Relaxed point defects in SiC (F-43m)

Each is one defect in a periodic cell, named by the atoms that it adds and removes. Nearby atoms may have rearranged, and its site needn't be the most stable one. Unless it was free, the lattice is the bulk crystal's, which may come from another functional.

Cr in place of one Si atom (C72CrSi71, atomic moments summing to 1.8 μB), relaxed in r2SCAN:
144
Lattice="-8.7126 -6.5345 6.5345 -8.7126 -6.5345 -6.5345 8.7126 -6.5345 6.5345" pbc="T T T"
Si -6.531 -6.54 -4.347
C -7.623 -7.631 -3.264
C -5.439 -5.449 -3.26
Si -10.889 -8.714 -2.179
Si -6.533 -8.716 -2.174
Si -8.711 -6.538 -2.178
Si -4.353 -6.537 -2.174
C -14.154 -11.974 -1.087
C -11.979 -9.801 -1.089
C -7.622 -9.806 -1.087
C -3.275 -9.794 -1.088
C -9.8 -7.627 -1.089
C -5.448 -7.623 -1.088
C -3.264 -5.448 -1.089
Si -10.892 -10.892 -0.001
Si -6.532 -10.893 0.001
Si -2.188 -10.886 0.004
Si -8.711 -8.715 0
Si -4.36 -8.708 0.003
Si -0.004 -8.713 0.002
Si -6.537 -6.535 -0.001
Si -2.175 -6.534 0
Si -4.359 -4.361 -0.005
Si -2.186 -2.188 -0.008
Cr 0 -0.003 -0.001
C -14.155 -14.158 1.093
C -11.982 -11.979 1.09
C -7.622 -11.983 1.087
C -3.272 -11.979 1.093
C 1.124 -11.944 1.124
C -9.803 -9.804 1.087
C -5.446 -9.802 1.09
C -1.094 -9.802 1.092
C -7.624 -7.624 1.09
C -3.264 -7.623 1.087
C 1.087 -7.624 1.09
C -5.447 -5.447 1.086
C -1.086 -5.444 1.088
C -3.274 -3.275 1.086
C 1.094 -3.27 1.089
C -1.127 -1.126 1.123
Si -10.892 -13.071 2.177
Si -6.533 -13.069 2.177
Si -2.187 -13.067 2.186
Si -13.071 -10.891 2.179
Si -8.713 -10.896 2.172
Si -4.36 -10.89 2.18
Si -0.006 -10.886 2.187
Si -10.889 -8.712 2.175
Si -6.534 -8.712 2.178
Si -2.179 -8.71 2.18
Si 2.175 -8.714 2.179
Si -8.708 -6.531 2.179
Si -4.351 -6.531 2.172
Si -0.001 -6.534 2.18
Si -2.176 -4.356 2.176
Si 2.179 -4.36 2.179
Si 0.003 -2.188 2.182
C -5.445 -16.335 3.268
C -11.979 -14.159 3.269
C -7.622 -14.156 3.265
C -3.276 -14.159 3.276
C -9.802 -11.982 3.263
C -5.447 -11.98 3.269
C -1.092 -11.982 3.272
C -11.979 -9.802 3.265
C -7.624 -9.809 3.259
C -3.266 -9.803 3.268
C 1.085 -9.795 3.274
C -9.802 -7.622 3.262
C -5.435 -7.623 3.258
C -1.09 -7.622 3.27
C 3.266 -7.625 3.265
C -3.265 -5.443 3.266
C 1.091 -5.448 3.269
C -1.087 -3.276 3.274
C 3.268 -3.269 3.267
Si -8.714 -8.716 4.346
Si -6.52 -6.528 4.348
Si -10.89 -15.248 4.357
Si -6.535 -15.244 4.356
Si -8.713 -13.069 4.354
Si -4.36 -13.067 4.361
Si -10.892 -10.894 4.353
Si -6.535 -10.89 4.356
Si -2.178 -10.891 4.36
Si 2.176 -10.892 4.354
Si -4.355 -8.713 4.356
Si -0.002 -8.708 4.362
Si 4.353 -8.715 4.353
Si -2.179 -6.533 4.357
Si 2.18 -6.536 4.357
Si -4.353 -4.355 4.355
Si 0.002 -4.363 4.361
Si 4.357 -4.357 4.356
C -7.624 -16.331 5.445
C -9.801 -14.158 5.444
C -5.448 -14.157 5.447
C -7.625 -11.978 5.444
C -3.264 -11.983 5.447
C 1.087 -11.98 5.444
C -9.802 -9.803 5.437
C -5.436 -9.81 5.446
C -1.09 -9.8 5.448
C 3.266 -9.804 5.443
C -7.583 -7.657 5.408
C -3.267 -7.623 5.446
C 1.09 -7.622 5.448
C 5.442 -7.627 5.44
C -1.09 -5.448 5.448
C 3.27 -5.447 5.445
Si -6.529 -17.415 6.532
Si -4.352 -15.242 6.532
Si -6.539 -13.069 6.534
Si -2.173 -13.069 6.535
Si -8.713 -10.888 6.533
Si -4.351 -10.896 6.537
Si 0.001 -10.889 6.534
Si -6.524 -8.719 6.538
Si -2.179 -8.712 6.536
Si 2.181 -8.712 6.532
Si -4.356 -6.535 6.535
Si 0.001 -6.535 6.534
Si 4.358 -6.536 6.534
C -5.437 -16.327 7.624
C -3.264 -14.156 7.622
C -5.447 -11.982 7.621
C -1.086 -11.979 7.625
C -3.266 -9.803 7.625
C 1.091 -9.799 7.622
C -1.09 -7.621 7.621
C 3.269 -7.624 7.623
Si -4.36 -13.071 8.708
Si -2.176 -10.891 8.713
Si 2.181 -10.889 8.708
Si -4.354 -8.714 8.714
Si 0.002 -8.707 8.707
Si 4.357 -8.714 8.712
C -3.274 -11.981 9.793
C 1.095 -11.975 9.801
C -1.086 -9.793 9.794
Si -2.185 -13.072 10.883
Si 0.004 -10.883 10.883
C -1.124 -11.945 11.945

Cr in place of one Si atom (C72CrSi71, charge +1, atomic moments summing to 1 μB), relaxed in r2SCAN:
144
Lattice="-8.7126 -6.5345 6.5345 -8.7126 -6.5345 -6.5345 8.7126 -6.5345 6.5345" pbc="T T T"
Si -6.519 -6.557 -4.341
C -7.622 -7.628 -3.262
C -5.442 -5.45 -3.266
Si -10.89 -8.707 -2.179
Si -6.53 -8.72 -2.171
Si -8.712 -6.535 -2.173
Si -4.353 -6.542 -2.176
C -11.976 -9.798 -1.093
C -7.623 -9.802 -1.088
C -3.27 -9.802 -1.087
C -9.801 -7.623 -1.09
C -5.446 -7.626 -1.087
C -3.268 -5.448 -1.091
Si -10.89 -10.891 -0.003
Si -6.536 -10.891 0.002
Si -2.195 -10.876 0.022
Si -8.713 -8.714 -0.001
Si -4.36 -8.71 0.007
Si -0.001 -8.708 0
Si -6.536 -6.535 0
Si -2.178 -6.535 0
Si -4.36 -4.36 -0.007
Si 0 -4.362 0
Si -2.196 -2.194 -0.022
Cr 0 -0.002 0
C -11.977 -11.981 1.088
C -7.625 -11.978 1.091
C -3.278 -11.975 1.094
C 1.118 -11.98 1.091
C -9.803 -9.802 1.087
C -5.45 -9.799 1.093
C -1.091 -9.797 1.092
C -7.625 -7.623 1.09
C -3.268 -7.622 1.09
C 1.088 -7.624 1.087
C -5.446 -5.444 1.087
C -1.089 -5.445 1.087
C -3.271 -3.268 1.086
C 1.091 -3.272 1.091
C -1.12 -1.09 1.091
Si -10.89 -13.072 2.178
Si -6.536 -13.066 2.177
Si -2.195 -13.047 2.194
Si -13.068 -10.897 2.174
Si -8.718 -10.892 2.177
Si -4.366 -10.882 2.186
Si -0.02 -10.884 2.185
Si -10.896 -8.719 2.17
Si -6.536 -8.707 2.179
Si -2.183 -8.704 2.185
Si 2.176 -8.714 2.172
Si -8.713 -6.535 2.172
Si -4.353 -6.528 2.175
Si 0 -6.535 2.178
Si -2.177 -4.356 2.172
Si 2.182 -4.365 2.184
Si 0.019 -2.186 2.185
C -11.975 -14.163 3.271
C -7.623 -14.156 3.266
C -3.271 -14.155 3.268
C -9.802 -11.982 3.266
C -5.45 -11.976 3.27
C -1.09 -11.977 3.272
C -11.983 -9.806 3.264
C -7.623 -9.796 3.273
C -3.27 -9.798 3.27
C 1.089 -9.809 3.261
C -9.803 -7.627 3.262
C -5.442 -7.621 3.266
C -1.09 -7.622 3.268
C 3.262 -7.628 3.263
C -3.263 -5.442 3.264
C 1.089 -5.448 3.268
C -1.09 -3.261 3.261
C 3.27 -3.272 3.27
Si -6.53 -15.239 4.35
Si -10.896 -10.9 4.349
Si -8.732 -8.721 4.349
Si 4.346 -8.721 4.347
Si -6.517 -6.513 4.34
Si -4.347 -4.348 4.348
Si -10.889 -15.249 4.362
Si -8.713 -13.069 4.356
Si -4.36 -13.062 4.359
Si -6.536 -10.89 4.361
Si -2.182 -10.885 4.364
Si 2.177 -10.897 4.356
Si -4.355 -8.708 4.36
Si -0.005 -8.712 4.357
Si -2.177 -6.532 4.357
Si 2.177 -6.538 4.356
Si 0.005 -4.357 4.357
Si 4.355 -4.363 4.36
C -7.622 -16.332 5.443
C -9.801 -14.159 5.446
C -5.445 -14.156 5.444
C -7.624 -11.979 5.446
C -3.267 -11.979 5.447
C 1.088 -11.981 5.445
C -9.804 -9.807 5.442
C -5.442 -9.802 5.448
C -1.09 -9.802 5.447
C 3.263 -9.806 5.441
C -7.594 -7.625 5.441
C -3.265 -7.622 5.447
C 1.088 -7.626 5.443
C 5.435 -7.629 5.44
C -5.435 -5.441 5.441
C -1.088 -5.443 5.443
C 3.264 -5.447 5.446
Si -6.518 -17.41 6.512
Si -4.353 -15.245 6.527
Si -6.535 -13.069 6.534
Si -2.177 -13.069 6.534
Si -4.353 -10.894 6.541
Si 0 -10.89 6.534
Si -2.178 -8.713 6.537
Si 2.178 -8.713 6.531
Si -4.349 -6.535 6.535
Si 0 -6.535 6.534
Si 4.349 -6.535 6.534
Si -6.518 -8.729 6.556
C -5.443 -16.336 7.621
C -3.268 -14.16 7.621
C -5.445 -11.983 7.625
C -1.088 -11.981 7.624
C -3.263 -9.805 7.628
C 1.09 -9.801 7.621
C -5.435 -7.629 7.628
C -1.088 -7.626 7.625
C 3.265 -7.623 7.622
Si -4.36 -13.076 8.71
Si -2.177 -10.897 8.713
Si 2.183 -10.884 8.705
Si -4.347 -8.721 8.721
Si 0.005 -8.712 8.712
Si 4.355 -8.708 8.708
C -3.27 -11.984 9.8
C 1.091 -11.977 9.796
C -1.089 -9.809 9.808
C 3.27 -9.798 9.798
Si -2.195 -13.092 10.875
Si 0.019 -10.885 10.884
C -1.118 -11.981 11.978

Fe in place of one Si atom (C36FeSi35, charge -2, atomic moments summing to 3.5 μB), loosely relaxed in r2SCAN:
72
Lattice="0 -4.3563 8.7126 8.7126 0 4.3563 -4.3563 8.7126 0" pbc="T T T"
C -1.084 3.268 1.095
C 1.167 1.153 1.153
Si 2.175 0.024 2.178
Si 0.033 2.168 2.16
Si -2.175 4.359 2.172
Si 2.186 4.361 2.184
Si 0.002 6.541 2.181
C 1.094 -1.091 3.266
C -1.081 1.1 3.257
C 3.291 1.09 3.288
C 1.096 3.283 3.277
C -1.09 5.447 3.267
C 3.264 5.456 3.268
C 1.088 7.625 3.267
Si 0 0.006 4.34
Si 6.545 2.183 4.337
Fe 4.362 8.66 4.347
Si 4.371 0.006 4.365
Si -2.168 2.177 4.352
Si 2.184 2.184 4.352
Si 0.006 4.356 4.354
Si 4.351 4.374 4.357
Si -2.186 6.535 4.357
Si 2.174 6.541 4.373
C 3.269 -1.09 5.445
C 1.095 1.088 5.439
C -1.072 3.266 5.426
C -3.267 5.446 5.449
C 5.446 5.45 5.449
C 5.454 1.095 5.452
C 3.267 3.274 5.451
C 1.068 5.434 5.452
C 3.175 7.549 5.529
Si -0.024 -2.188 6.549
Si 4.348 -2.183 6.544
Si 2.175 -0.006 6.536
Si 6.537 -0.012 6.538
Si -0.001 2.173 6.529
Si 4.364 2.181 6.533
Si -2.181 4.338 6.533
Si 2.173 4.361 6.54
Si 4.338 6.544 6.532
C -3.175 3.184 7.543
C 1.096 -1.097 7.62
C 5.423 -1.089 7.633
C -1.067 1.065 7.623
C 3.264 1.093 7.619
C 1.082 3.262 7.624
C 5.448 3.27 7.626
C -1.103 5.442 7.622
C 3.267 5.429 7.642
Si 2.166 -2.185 8.736
Si 6.524 -2.177 8.712
Si 0.011 -0.015 8.713
Si 4.359 0.005 8.713
Si -2.173 2.178 8.698
Si 2.179 2.18 8.717
Si -0.017 4.357 8.708
Si 4.356 4.354 8.727
C 5.419 -3.269 9.783
C 3.279 -1.064 9.8
C 7.626 -1.077 9.779
C 1.09 1.088 9.804
C 5.448 1.084 9.782
C -1.091 3.264 9.808
C 3.264 3.26 9.807
Si 4.354 -2.167 10.89
Si 6.536 0.001 10.884
Si 4.376 2.186 10.897
Si 2.179 4.378 10.895
C 7.54 -3.196 11.91
C 5.429 -1.065 11.981

Fe in place of one Si atom (C36FeSi35), relaxed in r2SCAN:
72
Lattice="0 -4.3563 8.7126 8.7126 0 4.3563 -4.3563 8.7126 0" pbc="T T T"
C 1.102 1.102 1.1
C -1.09 3.27 1.091
Si 2.183 -0.008 2.18
Si -0.007 2.179 2.178
Si -2.178 4.356 2.182
Si 2.178 4.353 2.177
Si 0.002 6.532 2.178
C 1.093 -1.09 3.271
C -1.091 1.092 3.27
C 3.271 1.09 3.269
C 1.09 3.269 3.269
C -1.089 5.445 3.267
C 3.266 5.44 3.266
C 1.087 7.62 3.266
Si 2.178 6.532 4.347
Si 0.002 0.002 4.355
Si 4.359 0 4.358
Si -2.179 2.18 4.359
Si 2.18 2.181 4.356
Si 6.534 2.181 4.365
Si -0.001 4.357 4.356
Si 4.357 4.358 4.358
Si -2.175 6.536 4.358
C 3.269 -1.088 5.446
C 1.09 1.091 5.443
C 5.442 1.093 5.447
C -1.089 3.266 5.444
C 3.268 3.27 5.446
C -3.265 5.447 5.441
C 1.091 5.445 5.445
C 5.448 5.441 5.449
C 3.262 7.618 5.452
Si 0.01 -2.176 6.532
Si 4.36 -2.175 6.533
Si 2.18 0.004 6.533
Si 6.534 0.012 6.534
Si 0 2.178 6.534
Si 4.355 2.181 6.536
Si -2.179 4.366 6.534
Si 2.179 4.359 6.535
Si 4.368 6.535 6.537
C 1.092 -1.086 7.619
C 5.445 -1.089 7.624
C -1.088 1.087 7.622
C 3.267 1.091 7.622
C -3.262 3.259 7.618
C 1.087 3.267 7.622
C 5.445 3.267 7.626
C -1.085 5.448 7.619
C 3.268 5.445 7.626
Fe 0.002 -4.354 8.713
Si 2.179 -2.178 8.703
Si 6.535 -2.177 8.713
Si 0.001 -0.002 8.712
Si 4.354 0.001 8.712
Si -2.177 2.176 8.723
Si 2.176 2.177 8.71
Si -0.001 4.356 8.712
Si 4.357 4.355 8.715
C 5.443 -3.267 9.8
C 3.268 -1.087 9.801
C 7.623 -1.087 9.799
C 1.089 1.086 9.801
C 5.444 1.088 9.802
C -1.086 3.263 9.803
C 3.265 3.262 9.798
Si 4.356 -2.177 10.89
Si 6.534 0 10.892
Si 4.345 2.174 10.889
Si 2.177 4.346 10.888
C 7.614 -3.259 11.969
C 5.444 -1.088 11.98

Fe in place of one Si atom (C36FeSi35, charge +2, atomic moments summing to 2 μB), loosely relaxed in r2SCAN:
72
Lattice="0 -4.3563 8.7126 8.7126 0 4.3563 -4.3563 8.7126 0" pbc="T T T"
C 1.094 1.095 1.094
C -1.09 3.272 1.09
Si 2.197 -0.036 2.195
Si -0.036 2.192 2.198
Si -2.179 4.353 2.19
Si 0.002 6.522 2.176
C 1.091 -1.088 3.276
C -1.097 1.092 3.28
C 3.261 1.09 3.262
C 1.092 3.262 3.266
C -1.09 5.445 3.266
C 3.268 5.431 3.263
C 1.083 7.621 3.264
Si 2.162 6.514 4.314
Si 0.004 0.004 4.366
Si 4.35 -0.005 4.357
Si 2.177 2.176 4.36
Si 6.516 2.193 4.395
Si 4.355 4.346 4.362
Si -0.005 4.36 4.351
Si -2.166 6.537 4.359
C 3.268 -1.089 5.446
C 1.087 1.091 5.445
C 5.434 1.09 5.445
C 3.266 3.266 5.443
C -3.266 5.448 5.44
C 5.446 5.437 5.447
C 1.102 5.453 5.442
C 3.279 7.63 5.437
C -1.095 3.268 5.451
Si 0.038 -2.158 6.518
Si 4.366 -2.168 6.527
Si 2.183 0.011 6.529
Si 6.518 0.039 6.549
Si 0.003 2.183 6.535
Si 4.346 2.183 6.54
Si -2.162 4.396 6.522
Si 2.183 4.356 6.529
Si 4.397 6.519 6.552
C 1.09 -1.079 7.621
C 5.454 -1.09 7.621
C -1.095 1.098 7.622
C 3.267 1.088 7.623
C -3.276 3.272 7.632
C 1.091 3.27 7.618
C 5.443 3.265 7.624
C -1.074 5.451 7.621
C 3.267 5.453 7.617
Fe 0.002 -4.345 8.713
Si 2.195 -2.162 8.676
Si 6.54 -2.177 8.714
Si 0.001 0.006 8.717
Si 4.351 0.003 8.707
Si 2.173 2.173 8.7
Si 6.525 2.186 8.723
Si 0.01 4.351 8.709
Si 4.361 4.356 8.706
Si -2.162 2.162 8.752
C 5.453 -3.266 9.805
C 3.27 -1.096 9.804
C 7.619 -1.09 9.81
C 1.091 1.088 9.799
C 5.444 1.093 9.816
C -1.082 3.265 9.802
C 3.264 3.267 9.789
Si 4.359 -2.185 10.892
Si 2.17 -0.01 10.88
Si 6.534 0.001 10.9
Si 4.313 2.158 10.87
Si 2.162 4.317 10.871
C 7.624 -3.272 11.979
C 5.45 -1.098 11.979

Fe in place of one Si atom (C36FeSi35, charge -4, atomic moments summing to 3.1 μB), loosely relaxed in r2SCAN:
72
Lattice="0 -4.3563 8.7126 8.7126 0 4.3563 -4.3563 8.7126 0" pbc="T T T"
C -1.086 3.27 1.092
C 1.173 1.172 1.176
Si 2.167 0.012 2.168
Si 0.018 2.168 2.165
Si -2.174 4.356 2.173
Si 2.186 4.36 2.185
Si 0.001 6.543 2.179
C 1.091 -1.091 3.272
C -1.085 1.096 3.266
C 3.283 1.089 3.28
C 1.097 3.284 3.278
C -1.087 5.446 3.267
C 3.262 5.451 3.268
C 1.087 7.621 3.269
Si 0 0.006 4.346
Si 6.551 2.175 4.342
Si 4.369 0.003 4.36
Si -2.172 2.176 4.361
Si 2.186 2.189 4.351
Si 0.006 4.357 4.358
Si 4.351 4.371 4.357
Si -2.184 6.538 4.355
Si 2.192 6.553 4.375
C 3.271 -1.09 5.444
C 1.096 1.091 5.438
C -1.074 3.27 5.429
C -3.263 5.443 5.438
C 1.075 5.437 5.447
C 5.446 1.094 5.45
C 3.268 3.274 5.454
C 5.448 5.441 5.452
C 3.182 7.543 5.542
Si -0.015 -2.191 6.542
Si 4.355 -2.18 6.541
Si 2.174 -0.006 6.534
Si 6.548 -0.008 6.528
Si -0.004 2.175 6.53
Si 4.362 2.183 6.535
Si -2.192 4.34 6.545
Si 2.178 4.364 6.541
Si 4.342 6.545 6.53
C -3.178 3.176 7.533
C 1.094 -1.092 7.616
C 5.43 -1.088 7.631
C -1.075 1.071 7.624
C 3.265 1.088 7.619
C 1.085 3.262 7.621
C 5.451 3.266 7.628
C -1.092 5.439 7.618
C 3.269 5.431 7.646
Si 2.161 -2.193 8.724
Si 6.528 -2.176 8.717
Si 0.007 -0.009 8.71
Si 4.356 -0.005 8.712
Si -2.19 2.186 8.699
Si 2.179 2.179 8.713
Si 4.356 4.348 8.725
Si -0.013 4.355 8.708
C 5.423 -3.272 9.791
C 3.272 -1.074 9.801
C 7.624 -1.075 9.784
C 1.09 1.086 9.804
C 5.438 1.079 9.781
C -1.087 3.259 9.801
C 3.261 3.256 9.801
Si 4.355 -2.166 10.892
Si 6.531 0.004 10.886
Si 4.369 2.188 10.9
Si 2.19 4.372 10.903
C 7.537 -3.178 11.896
C 5.432 -1.067 11.983
Fe 4.361 4.33 13.053

Fe in place of one Si atom (C36FeSi35, charge -3, atomic moments summing to 3.3 μB), loosely relaxed in r2SCAN:
72
Lattice="0 -4.3563 8.7126 8.7126 0 4.3563 -4.3563 8.7126 0" pbc="T T T"
C -1.088 3.268 1.09
C 1.162 1.161 1.163
Si 2.177 0.023 2.166
Si 0.028 2.178 2.162
Si -2.176 4.359 2.169
Si 2.186 4.363 2.184
Si 0 6.542 2.18
C 1.097 -1.089 3.265
C -1.082 1.098 3.254
C 3.286 1.091 3.289
C 1.096 3.289 3.283
C -1.091 5.447 3.266
C 3.264 5.456 3.271
C 1.083 7.622 3.273
Si 0.003 0.01 4.34
Si -2.169 2.175 4.35
Si 6.552 2.17 4.336
Si 4.367 0.006 4.368
Si 2.185 2.186 4.355
Si 0.001 4.359 4.36
Si 4.355 4.372 4.355
Si -2.184 6.536 4.359
Si 2.178 6.545 4.378
Fe 4.368 8.648 4.355
C 3.267 -1.09 5.448
C 1.096 1.089 5.44
C -1.077 3.265 5.426
C -3.267 5.445 5.447
C 1.069 5.436 5.45
C 5.448 5.449 5.448
C 5.451 1.094 5.451
C 3.268 3.277 5.451
C 3.176 7.542 5.533
Si -0.02 -2.182 6.546
Si 4.35 -2.182 6.542
Si 2.176 -0.001 6.536
Si 6.538 -0.012 6.529
Si -0.003 2.173 6.529
Si 4.361 2.18 6.53
Si -2.182 4.34 6.538
Si 2.173 4.363 6.537
Si 4.342 6.539 6.535
C -3.176 3.178 7.535
C 1.099 -1.095 7.622
C 5.425 -1.085 7.634
C -1.069 1.067 7.624
C 3.265 1.094 7.622
C 1.083 3.262 7.622
C 5.447 3.269 7.624
C -1.098 5.442 7.621
C 3.264 5.428 7.644
Si 2.164 -2.194 8.737
Si 6.525 -2.175 8.714
Si 0.011 -0.011 8.714
Si 4.355 0.002 8.717
Si -2.177 2.184 8.696
Si 2.177 2.18 8.719
Si -0.014 4.359 8.708
Si 4.355 4.353 8.726
C 5.423 -3.268 9.784
C 3.273 -1.07 9.802
C 7.627 -1.074 9.774
C 1.09 1.088 9.806
C 5.449 1.08 9.779
C -1.086 3.262 9.802
C 3.259 3.263 9.807
Si 4.354 -2.17 10.89
Si 6.537 0.001 10.883
Si 4.372 2.18 10.888
Si 2.177 4.379 10.905
C 7.549 -3.192 11.905
C 5.436 -1.069 11.98

Fe in place of one Si atom (C36FeSi35, charge -1, atomic moments summing to 4.2 μB), relaxed in r2SCAN:
72
Lattice="0 -4.3563 8.7126 8.7126 0 4.3563 -4.3563 8.7126 0" pbc="T T T"
Fe 0.001 0.002 0
C -1.087 3.267 1.09
C 1.161 1.157 1.157
Si 2.184 0.012 2.181
Si 0.016 2.182 2.178
Si -2.176 4.357 2.176
Si 2.184 4.362 2.184
Si 0.001 6.538 2.18
C 1.093 -1.09 3.265
C -1.086 1.093 3.257
C 3.283 1.092 3.283
C 1.094 3.284 3.279
C -1.089 5.447 3.267
C 3.264 5.453 3.271
C 1.09 7.623 3.269
Si 0.001 0.005 4.343
Si 6.534 2.184 4.345
Si 4.366 0.002 4.363
Si -2.172 2.175 4.352
Si 2.183 2.185 4.357
Si 0.001 4.357 4.357
Si 4.353 4.369 4.358
Si -2.181 6.535 4.357
Si 2.174 6.534 4.371
C 3.268 -1.09 5.445
C 1.093 1.088 5.439
C 5.45 1.092 5.449
C -1.079 3.262 5.43
C -3.266 5.443 5.446
C 5.447 5.447 5.449
C 3.269 3.273 5.451
C 1.075 5.435 5.451
C 3.201 7.556 5.513
Si -0.011 -2.176 6.529
Si 4.351 -2.182 6.539
Si 2.177 -0.002 6.534
Si 6.534 -0.01 6.535
Si 0 2.174 6.53
Si 4.36 2.179 6.535
Si -2.178 4.342 6.532
Si 2.175 4.357 6.54
Si 4.346 6.532 6.539
C 1.094 -1.095 7.62
C 5.429 -1.091 7.629
C -1.074 1.072 7.622
C 3.265 1.09 7.621
C -3.2 3.197 7.558
C 1.085 3.261 7.625
C 5.448 3.267 7.624
C -1.097 5.441 7.621
C 3.267 5.429 7.64
Si 2.182 -2.176 8.723
Si 6.528 -2.179 8.711
Si 0.007 -0.009 8.712
Si 4.356 0.001 8.712
Si -2.174 2.174 8.703
Si 2.179 2.178 8.716
Si 4.357 4.35 8.723
Si -0.011 4.355 8.708
C 5.427 -3.269 9.79
C 3.276 -1.071 9.804
C 7.624 -1.077 9.781
C 1.089 1.087 9.804
C 5.447 1.082 9.785
C -1.09 3.264 9.803
C 3.264 3.261 9.807
Si 4.357 -2.171 10.892
Si 6.536 0.002 10.884
Si 4.368 2.175 10.89
Si 2.174 4.367 10.89
C 7.555 -3.199 11.911
C 5.434 -1.069 11.98

Fe in place of one Si atom (C36FeSi35, charge +1, atomic moments summing to 1 μB), loosely relaxed in r2SCAN:
72
Lattice="0 -4.3563 8.7126 8.7126 0 4.3563 -4.3563 8.7126 0" pbc="T T T"
C 1.077 1.11 1.1
C -1.094 3.271 1.088
Si 2.184 -0.017 2.178
Si -0.028 2.196 2.197
Si 2.172 4.35 2.175
Si -2.178 4.354 2.187
Si 0.002 6.529 2.177
C 1.098 -1.087 3.272
C -1.099 1.091 3.272
C 3.26 1.092 3.262
C 1.087 3.272 3.274
C -1.088 5.445 3.266
C 3.264 5.436 3.268
C 1.086 7.622 3.264
Si 2.171 6.528 4.332
Si 0.004 0.006 4.355
Si 4.351 -0.001 4.353
Si 2.175 2.181 4.359
Si 6.525 2.18 4.379
Si -0.006 4.361 4.361
Si 4.357 4.351 4.36
Si -2.168 6.536 4.358
C 3.27 -1.088 5.446
C 1.087 1.092 5.444
C 5.436 1.089 5.445
C 3.268 3.267 5.445
C -3.259 5.444 5.442
C 5.45 5.439 5.446
C 1.1 5.452 5.445
C 3.291 7.615 5.449
C -1.099 3.265 5.45
Si 0.03 -2.158 6.514
Si 4.364 -2.173 6.53
Si 2.181 0.007 6.53
Si 6.531 0.022 6.532
Si -0.001 2.181 6.535
Si 4.35 2.18 6.537
Si -2.174 4.378 6.539
Si 2.182 4.356 6.533
Si 4.387 6.518 6.556
C 1.093 -1.082 7.623
C 5.455 -1.091 7.616
C -1.096 1.093 7.622
C 3.266 1.088 7.623
C -3.288 3.255 7.622
C 1.088 3.268 7.621
C 5.443 3.264 7.624
C -1.078 5.449 7.622
C 3.269 5.44 7.627
Fe 0.003 -4.35 8.714
Si 2.187 -2.174 8.69
Si 6.541 -2.178 8.712
Si -0.001 0.004 8.715
Si 4.352 -0.004 8.703
Si -2.169 2.174 8.738
Si 2.174 2.175 8.705
Si 6.525 2.18 8.719
Si 0.008 4.356 8.713
Si 4.362 4.352 8.715
C 5.455 -3.265 9.807
C 3.266 -1.092 9.803
C 7.623 -1.083 9.798
C 1.089 1.087 9.801
C 5.441 1.082 9.802
C -1.083 3.267 9.803
C 3.261 3.264 9.796
Si 4.357 -2.18 10.891
Si 6.534 0 10.892
Si 4.326 2.155 10.871
Si 2.177 4.335 10.889
C 7.641 -3.254 11.97
C 5.45 -1.094 11.979

Mn in place of one Si atom (C36MnSi35, charge +1, atomic moments summing to 2 μB), relaxed in r2SCAN:
72
Lattice="0 -4.3563 8.7126 8.7126 0 4.3563 -4.3563 8.7126 0" pbc="T T T"
C 1.105 1.107 1.105
C -1.09 3.272 1.092
Si 2.191 -0.022 2.189
Si -0.023 2.187 2.191
Si -2.179 4.355 2.187
Si 0.002 6.526 2.177
C 1.092 -1.089 3.274
C -1.095 1.092 3.278
C 3.266 1.09 3.264
C 1.089 3.265 3.268
C -1.088 5.444 3.268
C 3.267 5.433 3.265
C 1.086 7.62 3.264
Si 2.17 6.522 4.329
Si 0.003 0.002 4.362
Si 4.354 -0.001 4.355
Si 2.177 2.178 4.358
Si 6.523 2.19 4.382
Si -0.002 4.356 4.355
Si 4.356 4.35 4.36
Si -2.169 6.537 4.358
C 3.271 -1.088 5.445
C 1.088 1.091 5.445
C 5.437 1.091 5.446
C -1.092 3.266 5.448
C 3.266 3.267 5.444
C -3.264 5.448 5.44
C 1.097 5.448 5.442
C 5.446 5.438 5.448
C 3.259 7.614 5.455
Si 0.025 -2.165 6.524
Si 4.364 -2.172 6.528
Si 2.182 0.006 6.53
Si 6.524 0.026 6.544
Si 0.001 2.18 6.535
Si 4.35 2.183 6.538
Si -2.168 4.382 6.526
Si 2.181 4.356 6.532
Si 4.383 6.526 6.546
C 1.091 -1.081 7.622
C 5.449 -1.09 7.622
C -1.094 1.092 7.623
C 3.267 1.089 7.622
C -3.258 3.257 7.615
C 1.089 3.268 7.62
C 5.443 3.267 7.627
C -1.077 5.449 7.62
C 3.267 5.449 7.62
Mn 0.001 -4.351 8.713
Si 2.191 -2.168 8.688
Si 6.538 -2.177 8.712
Si 0 0.004 8.714
Si 4.353 0.001 8.709
Si -2.168 2.168 8.738
Si 2.174 2.174 8.705
Si 6.528 2.184 8.72
Si 0.006 4.354 8.711
Si 4.358 4.358 8.71
C 5.45 -3.266 9.802
C 3.269 -1.091 9.801
C 7.621 -1.089 9.805
C 1.09 1.086 9.8
C 5.442 1.09 9.809
C -1.082 3.265 9.803
C 3.265 3.264 9.792
Si 4.358 -2.18 10.889
Si 2.174 -0.008 10.886
Si 6.533 0.001 10.894
Si 4.33 2.165 10.88
Si 2.17 4.332 10.878
C 7.61 -3.254 11.966
C 5.446 -1.093 11.979
